Relaxed point defects in ZrCu2Al5 (I4/mmm)

Each is one defect in a periodic cell, named by the atoms that it adds and removes. Nearby atoms may have rearranged, and its site needn't be the most stable one. Unless it was free, the lattice is the bulk crystal's, which may come from another functional.

One interstitial H atom (Al20Cu8HZr4), relaxed in r2SCAN with the lattice free:
33
Lattice="-2.0317 2.0638 7.2373 -6.147 -2.0365 -7.2584 -2.0044 -6.1156 7.225" pbc="T T T"
Zr -6.139 -2.039 -7.194
Cu -6.129 -2.02 -3.686
Al -6.072 -4.076 -2.075
Al -4.105 -2.031 -2.068
Zr -8.122 -4.086 0.004
Al -6.098 -2.029 0.025
H -1.117 -1.164 1.106
Al -8.134 -6.101 2.102
Al -6.074 -4.07 2.116
Al -4.009 -2 2.108
Al -6.103 0.037 2.127
Al -8.039 -2.045 2.155
Al -2.058 0.102 2.171
Cu -4.018 -4.048 3.534
Cu -8.13 -4.086 3.554
Cu -4.091 0.034 3.593
Cu -6.103 -6.106 3.739
Cu -6.023 -2.015 3.741
Cu -1.949 -2.009 3.728
Al -8.129 -6.1 5.181
Al -4.045 -6.08 5.162
Al -6.067 -4.054 5.165
Al -1.979 -4.052 5.188
Al -4.01 -2.048 5.165
Al -1.996 0.026 5.179
Al -4.078 0.001 7.059
Zr -6.093 -6.082 7.25
Al -4.039 -4.057 7.278
Al -8.112 -4.041 7.251
Zr -6.076 -2.011 7.26
Al -4.011 -1.981 9.34
Al -6.086 -4.039 9.356
Cu -4.026 -4.009 10.995
